Relaxed structures: P-1 In4Sn3O12(001) on P63/m LaBr3(10-10)

2 cells of In4Sn3O12(001) on 2 of LaBr3(10-10), with [110] along [1-210]; the film is strained by −0.9% and −4.9% in the plane and +3.8% along its normal. The learned potential PET-MAD placed the film on the substrate, for up to three pairs of terminations. DFT then relaxed up to 6 Å on each side of the interface, with the rest of the substrate held and the rest of the film rigid, and the same atoms of each slab alone.

The strained slab of P-1 In4Sn3O12(001) alone (32 In, 96 O and 24 Sn atoms), relaxed in r2SCAN+rVV10:
152
Lattice="0 7.973 0 -9.0303 0 0 0 0 38.4" pbc="T T F"
O -4.005 0.882 7.088
O -8.521 4.868 7.088
O -3.266 3.736 7.22
O -7.781 7.722 7.22
In -5.875 0.443 7.43
In -1.36 4.429 7.43
O -7.15 2.295 7.957
O -2.635 6.282 7.956
Sn -8.749 1.125 8.276
Sn -4.234 5.112 8.276
O -1.263 2.321 8.441
O -5.778 6.308 8.441
In -3.394 1.909 8.734
In -7.909 5.895 8.734
O -4.812 3.5 9.318
O -0.297 7.486 9.318
O -5.554 0.898 9.577
O -1.039 4.885 9.576
Sn -6.504 2.63 9.88
Sn -1.989 6.617 9.88
O -3.011 0.325 10.267
O -8.286 1.689 10.332
O -7.526 4.311 10.268
O -3.771 5.676 10.332
In -0.734 3.192 10.683
In -5.25 7.179 10.683
O -2.791 2.748 10.914
O -7.306 6.735 10.914
In -8.567 0.141 11.798
In -4.052 4.127 11.798
O -5.906 2.98 11.865
O -1.391 6.967 11.865
Sn -2.794 1.034 12.235
Sn -7.309 5.021 12.235
O -4.732 0.345 12.411
O -0.92 1.678 12.437
O -0.217 4.331 12.411
O -5.435 5.664 12.437
O -7.537 1.185 13.399
O -3.022 5.172 13.399
O -3.739 2.536 13.473
O -8.254 6.522 13.473
Sn -5.675 1.835 13.599
Sn -1.159 5.821 13.599
O -7.155 3.914 14.034
O -2.639 7.901 14.034
In -8.93 2.688 14.06
In -4.415 6.675 14.06
O -5.7 0.076 14.908
O -1.185 4.063 14.908
In -3.297 3.68 15.229
In -7.812 7.667 15.229
O -0.281 1.179 15.451
O -4.796 5.165 15.451
O -5.479 2.558 15.58
O -0.964 6.544 15.58
Sn -1.969 0.27 16.029
Sn -6.484 4.256 16.029
O -3.057 1.925 16.428
O -7.572 5.911 16.428
O -8.125 3.277 16.75
O -3.61 7.264 16.75
In -5.101 0.853 16.865
In -0.586 4.839 16.865
O -7.213 0.508 17.214
O -2.698 4.495 17.214
O -1.211 0.627 17.958
O -5.726 4.613 17.958
Sn -8.508 1.771 18.097
Sn -3.993 5.758 18.097
In -2.765 2.587 18.519
In -7.28 6.574 18.519
O -4.706 1.794 18.718
O -0.191 5.78 18.718
O -0.848 3.206 18.767
O -5.363 7.192 18.767
O -7.571 2.832 19.625
O -3.056 6.818 19.625
O -8.229 0.257 19.673
O -3.713 4.244 19.673
In -5.653 3.45 19.871
In -1.138 7.437 19.871
Sn -4.424 0.281 20.291
Sn -8.939 4.267 20.291
O -2.693 1.426 20.432
O -7.209 5.412 20.432
O -5.718 1.544 21.176
O -1.203 5.531 21.176
In -7.829 1.199 21.525
In -3.314 5.185 21.525
O -0.288 2.763 21.642
O -4.804 6.75 21.642
O -0.846 0.126 21.96
O -5.361 4.113 21.96
Sn -1.93 1.782 22.359
Sn -6.445 5.769 22.359
O -2.935 3.478 22.808
O -7.45 7.465 22.808
O -3.618 0.88 22.943
O -8.133 4.867 22.943
In -5.12 2.36 23.16
In -0.605 6.346 23.16
O -7.231 1.978 23.48
O -2.716 5.965 23.48
In -8.518 3.352 24.326
In -4.003 7.339 24.326
O -1.277 2.14 24.361
O -5.792 6.127 24.361
Sn -7.257 0.217 24.789
Sn -2.742 4.203 24.789
O -4.679 3.507 24.915
O -0.164 7.494 24.915
O -5.396 0.869 24.99
O -0.881 4.856 24.99
O -2.974 0.354 25.938
O -7.489 4.341 25.938
O -8.207 1.705 26.012
O -3.692 5.691 26.012
Sn -1.109 1.017 26.157
Sn -5.624 5.003 26.157
O -2.519 3.049 26.534
O -7.035 7.035 26.534
In -4.363 1.902 26.581
In -8.878 5.889 26.581
O -5.619 3.283 27.48
O -1.104 7.27 27.48
In -7.676 2.852 27.716
In -3.16 6.838 27.716
O -4.64 0.366 28.063
O -0.9 1.724 28.141
O -0.124 4.353 28.063
O -5.415 5.71 28.141
Sn -1.913 3.414 28.511
Sn -6.428 7.4 28.511
O -7.386 1.155 28.831
O -2.871 5.142 28.831
O -3.605 2.551 29.102
O -8.12 6.537 29.102
In -0.5 0.153 29.663
In -5.016 4.14 29.663
O -7.143 3.714 29.948
O -2.628 7.701 29.948
Sn -4.172 0.93 30.133
Sn -8.687 4.917 30.133
O -1.262 3.747 30.445
O -5.777 7.734 30.445
In -7.05 1.619 30.971
In -2.534 5.605 30.971
O -5.145 2.309 31.196
O -0.629 6.295 31.196
O -8.924 1.183 31.322
O -4.408 5.169 31.322
